Relaxed point defects in ScSbS3 (P21/m)

Each is one defect in a periodic cell, named by the atoms that it adds and removes. Nearby atoms may have rearranged, and its site needn't be the most stable one. Unless it was free, the lattice is the bulk crystal's, which may come from another functional.

Br in place of one S atom (BrS29Sb10Sc10, charge +1), relaxed in r2SCAN+rVV10:
50
Lattice="-6.814 7.4893 0.0096 6.8988 0 -9.1215 -6.7291 -3.7446 -9.1023" pbc="T T T"
Sc 0.627 -2.802 -16.636
Sb -2.709 -0.943 -16.424
S -0.498 -0.929 -15.254
S -3.945 0.934 -15.168
S -7.314 2.815 -15.242
Br -6.188 4.674 -12.296
S -2.653 -0.917 -12.161
S 4.236 -0.93 -12.206
S -9.449 2.801 -12.174
S -2.585 2.821 -12.195
S -6.083 0.947 -12.124
S 0.752 0.902 -12.135
Sb -3.854 -2.812 -10.923
Sb -3.891 0.943 -10.909
Sb 2.962 0.936 -10.927
Sc -7.188 -0.952 -10.76
Sc -0.339 2.793 -10.795
Sb -3.564 4.684 -10.843
Sc -0.426 -0.866 -10.694
Sc -7.243 2.73 -10.691
S 5.444 0.933 -9.261
S -1.428 4.688 -9.324
S -8.196 0.92 -9.219
S -1.383 0.963 -9.236
S -8.182 4.685 -9.241
S -5.266 -0.923 -9.032
S 1.531 -0.937 -9.027
S -12.104 2.778 -8.994
S -5.279 2.815 -9.024
S 1.526 2.815 -9.016
Sc -6.268 0.946 -7.489
Sc 0.537 0.941 -7.491
Sc -6.276 4.692 -7.5
Sc 0.556 4.677 -7.464
Sb -2.793 -0.934 -7.303
Sb -9.604 2.808 -7.3
Sb -2.81 2.81 -7.259
Sb -2.815 6.553 -7.281
S -0.584 -0.929 -6.121
S -7.396 2.818 -6.12
S -0.583 2.816 -6.108
S -10.828 4.676 -6.053
S -4.021 0.937 -6.033
S 2.802 0.933 -6.049
S -4.033 4.679 -6.022
S -2.731 2.799 -3.076
S 0.683 0.95 -3.044
S -6.144 4.672 -3.037
Sb -3.951 4.68 -1.826
Sc -7.228 6.578 -1.672

Br in place of one S atom (BrS29Sb10Sc10, charge -1), loosely relaxed in r2SCAN+rVV10:
50
Lattice="-6.814 7.4893 0.0096 6.8988 0 -9.1215 -6.7291 -3.7446 -9.1023" pbc="T T T"
Sc 0.506 -2.771 -16.667
Sb -2.678 -0.503 -16.36
S -0.489 -0.863 -15.239
S -7.385 2.868 -15.232
S -4.12 0.915 -14.864
Br -4.248 5 -14.932
S -2.618 -0.979 -12.178
S -5.99 0.917 -12.235
S -9.461 2.772 -12.206
S -2.597 2.849 -12.156
S 4.204 -0.909 -12.143
S 0.738 0.928 -12.079
S -6.016 4.712 -12.112
Sb -3.854 0.921 -10.968
Sb -3.839 -2.855 -10.907
Sc -7.145 -0.982 -10.897
Sb 2.951 0.942 -10.883
Sc -7.15 2.789 -10.868
Sb -3.828 4.698 -10.882
Sc -0.389 -0.971 -10.733
Sc -0.355 2.814 -10.703
S -8.024 0.894 -9.541
S 5.431 0.967 -9.308
S -8.182 4.617 -9.284
S -1.426 0.877 -9.172
S -1.355 4.687 -9.226
S -5.27 -0.971 -9.086
S -5.271 2.809 -9.069
S 1.497 -0.952 -9.006
S 1.508 2.808 -8.961
S -12.067 2.822 -8.915
Sc -6.325 0.936 -7.587
Sc -6.312 4.643 -7.523
Sb -2.744 -0.876 -7.424
Sc 0.558 0.924 -7.429
Sb -2.819 2.871 -7.362
Sc 0.492 4.714 -7.443
Sb -2.91 6.638 -7.283
Sb -9.468 2.389 -7.13
S -3.978 0.963 -6.183
S -0.638 -0.967 -6.124
S -7.223 2.749 -6.056
S -0.639 2.818 -6.11
S -4.067 4.662 -6.08
S 2.673 0.82 -6.033
S -2.777 2.785 -3.098
S 0.708 0.84 -3.049
S -6.126 4.649 -2.945
Sb -3.882 4.669 -1.769
Sc -7.245 6.541 -1.58

Br in place of one S atom (BrS29Sb10Sc10, atomic moments summing to 0.5 μB), loosely relaxed in r2SCAN+rVV10:
50
Lattice="-6.814 7.4893 0.0096 6.8988 0 -9.1215 -6.7291 -3.7446 -9.1023" pbc="T T T"
Sc 0.647 -2.799 -16.625
Sb -2.703 -0.943 -16.425
S -0.48 -0.907 -15.272
S -7.32 2.808 -15.273
S -3.891 0.926 -15.137
Br -6.683 4.677 -12.449
S -2.693 -0.865 -12.166
S -9.52 2.762 -12.152
S -2.523 2.778 -12.194
S 0.768 0.896 -12.103
S -6.082 0.978 -12.114
Sb -3.702 4.694 -11.021
Sb -3.862 -2.787 -10.913
Sb 3.002 0.91 -10.931
Sb -3.866 0.988 -10.913
Sc -7.17 -0.939 -10.756
Sc -0.446 -0.881 -10.705
Sc -7.282 2.754 -10.701
Sc -0.335 2.796 -10.729
S -8.192 0.924 -9.205
S -1.384 0.944 -9.211
S 5.471 0.952 -9.247
S -8.21 4.687 -9.213
S -1.273 4.676 -9.189
S 1.51 -0.95 -9.043
S -5.249 -0.924 -9.025
S -12.044 2.809 -8.987
S -5.305 2.843 -9.045
S 1.559 2.767 -8.989
Sc 0.55 0.93 -7.48
Sc -6.254 0.961 -7.504
Sc -6.275 4.689 -7.506
Sc 0.582 4.665 -7.465
Sb -2.786 6.536 -7.364
Sb -2.786 -0.936 -7.285
Sb -9.586 2.813 -7.264
Sb -2.777 2.824 -7.333
S -0.573 -0.937 -6.109
S 2.826 0.906 -6.072
S -4.006 0.957 -6.062
S -7.363 2.815 -6.099
S -0.588 2.807 -6.107
S -4.001 4.683 -6.077
S -10.83 4.681 -6.01
S -2.595 -0.884 -3.09
S -2.709 2.792 -3.069
S 0.674 0.933 -3.019
S -6.14 4.66 -3.005
Sb -3.956 4.649 -1.796
Sc -7.227 6.547 -1.611

Br in place of one S atom (BrS29Sb10Sc10, charge +1), relaxed in HSE06:
50
Lattice="-6.814 7.4893 0.0096 6.8988 0 -9.1215 -6.7291 -3.7446 -9.1023" pbc="T T T"
Sc 0.56 -2.814 -16.653
Sb -2.697 -1.004 -16.448
S -0.529 -0.946 -15.256
S -3.829 0.894 -15.251
S -7.345 2.811 -15.244
Br -4.054 4.669 -15.008
S -2.669 -0.933 -12.141
S 4.143 -0.936 -12.139
S -6.075 0.931 -12.082
S 0.742 0.933 -12.08
S -9.479 2.808 -12.129
S -2.664 2.807 -12.118
S -6.028 4.676 -12.083
Sb -3.862 -2.809 -10.888
Sb -3.889 0.932 -10.907
Sb 2.937 0.932 -10.896
Sb -3.852 4.687 -10.866
Sc -0.369 -0.968 -10.75
Sc -7.181 -0.969 -10.748
Sc -7.179 2.838 -10.735
Sc -0.374 2.827 -10.743
S 5.447 0.933 -9.27
S -8.161 4.682 -9.225
S -1.336 4.688 -9.24
S -1.407 0.877 -9.138
S -8.207 1.005 -9.133
S -5.304 -0.938 -9.001
S 1.508 -0.926 -9.002
S -12.089 2.818 -8.988
S -5.292 2.8 -8.991
S 1.5 2.789 -9.014
Sc -6.23 0.926 -7.464
Sc 0.564 0.956 -7.461
Sc -6.26 4.683 -7.502
Sc 0.555 4.698 -7.513
Sb -2.638 -0.772 -7.43
Sb -9.45 2.644 -7.419
Sb -2.763 2.895 -7.331
Sb -2.79 6.55 -7.325
S -0.574 -0.909 -6.114
S 2.842 0.913 -6.061
S -3.891 0.979 -6.128
S -7.374 2.783 -6.106
S -0.591 2.846 -6.129
S -3.994 4.709 -6.061
S 0.687 0.936 -2.993
S -2.75 2.807 -3.025
S -6.136 4.662 -2.996
Sb -3.96 4.676 -1.801
Sc -7.262 6.545 -1.625

Br in place of one S atom (BrS29Sb10Sc10, atomic moments summing to 0.6 μB), relaxed in HSE06:
50
Lattice="-6.814 7.4893 0.0096 6.8988 0 -9.1215 -6.7291 -3.7446 -9.1023" pbc="T T T"
Sc 0.524 -2.771 -16.669
Sb -2.759 -0.895 -16.458
S -0.596 -0.896 -15.3
S -7.374 2.84 -15.252
S -3.922 0.852 -15.11
Br -4.3 5.071 -14.893
S -6.005 0.921 -12.196
S -2.652 -0.97 -12.14
S 4.156 -0.92 -12.113
S 0.727 0.91 -12.066
S -9.485 2.771 -12.147
S -2.652 2.831 -12.137
S -6.029 4.677 -12.077
Sb -3.883 0.922 -10.952
Sb -3.854 -2.844 -10.881
Sb 2.926 0.938 -10.892
Sb -3.856 4.685 -10.871
Sc -7.162 -0.964 -10.827
Sc -7.169 2.771 -10.783
Sc -0.391 -0.996 -10.718
Sc -0.377 2.821 -10.735
S -8.094 0.888 -9.378
S 5.439 0.957 -9.303
S -1.427 0.873 -9.157
S -8.175 4.614 -9.234
S -1.337 4.701 -9.24
S -5.277 -0.963 -9.053
S 1.49 -0.941 -8.997
S -5.281 2.798 -9.037
S 1.463 2.794 -8.995
S -12.078 2.832 -8.936
Sc -6.279 0.923 -7.564
Sc 0.524 0.939 -7.471
Sc -6.287 4.651 -7.514
Sc 0.531 4.711 -7.49
Sb -2.711 -0.83 -7.409
Sb -2.784 2.886 -7.368
Sb -2.807 6.567 -7.359
Sb -9.486 2.638 -7.177
S -3.927 0.994 -6.181
S -0.609 -0.941 -6.123
S 2.829 0.933 -6.117
S -7.268 2.741 -6.087
S -0.624 2.834 -6.136
S -4.004 4.713 -6.098
S -2.79 2.795 -3.052
S 0.725 0.881 -3.027
S -6.117 4.659 -2.948
Sb -3.915 4.667 -1.756
Sc -7.238 6.555 -1.597

Br in place of one S atom (BrS29Sb10Sc10, charge -1), loosely relaxed in HSE06:
50
Lattice="-6.814 7.4893 0.0096 6.8988 0 -9.1215 -6.7291 -3.7446 -9.1023" pbc="T T T"
Sc 0.496 -2.772 -16.676
Sb -2.671 -0.475 -16.378
S -0.506 -0.851 -15.265
S -7.409 2.868 -15.252
Br -4.242 5.015 -14.957
S -4.104 0.912 -14.86
S -5.957 0.919 -12.233
S -9.487 2.761 -12.171
S -2.645 -0.982 -12.138
S 4.17 -0.909 -12.106
S -2.626 2.845 -12.115
S -5.981 4.712 -12.113
S 0.753 0.93 -12.048
Sb -3.843 -2.864 -10.883
Sc -7.134 -0.982 -10.892
Sb -3.863 0.92 -10.947
Sc -7.137 2.796 -10.87
Sb -3.833 4.7 -10.857
Sb 2.942 0.939 -10.847
Sc -0.381 -0.986 -10.727
Sc -0.349 2.826 -10.69
S -8.009 0.9 -9.549
S 5.445 0.978 -9.322
S -8.168 4.608 -9.285
S -1.398 0.873 -9.182
S -1.332 4.694 -9.233
S -5.283 -0.975 -9.089
S -5.287 2.812 -9.07
S 1.478 -0.959 -9.003
S 1.495 2.81 -8.953
S -12.084 2.824 -8.915
Sc -6.316 0.93 -7.608
Sb -2.731 -0.852 -7.451
Sc -6.318 4.641 -7.529
Sc 0.561 0.923 -7.436
Sb -2.804 2.877 -7.386
Sc 0.493 4.719 -7.448
Sb -2.909 6.631 -7.308
Sb -9.494 2.377 -7.146
S -3.951 0.971 -6.223
S -0.657 -0.963 -6.141
S 2.682 0.781 -6.055
S -7.265 2.729 -6.088
S -0.657 2.821 -6.128
S -4.042 4.656 -6.117
S -2.806 2.78 -3.055
S 0.74 0.844 -3.04
S -6.094 4.658 -2.924
Sb -3.888 4.663 -1.742
Sc -7.241 6.551 -1.571
